Relaxed crystal structures

Hf5Te4 (I4/m), relaxed in r2SCAN:
{"group": "I4/m", "cell": {"a": 10.708, "c": 3.802}, "sites": [["Hf", "2a", 0, 0, 0], ["Hf", "8h", 0.3106, 0.3691, 0], ["Te", "8h", 0.0524, 0.2836, 0]]}
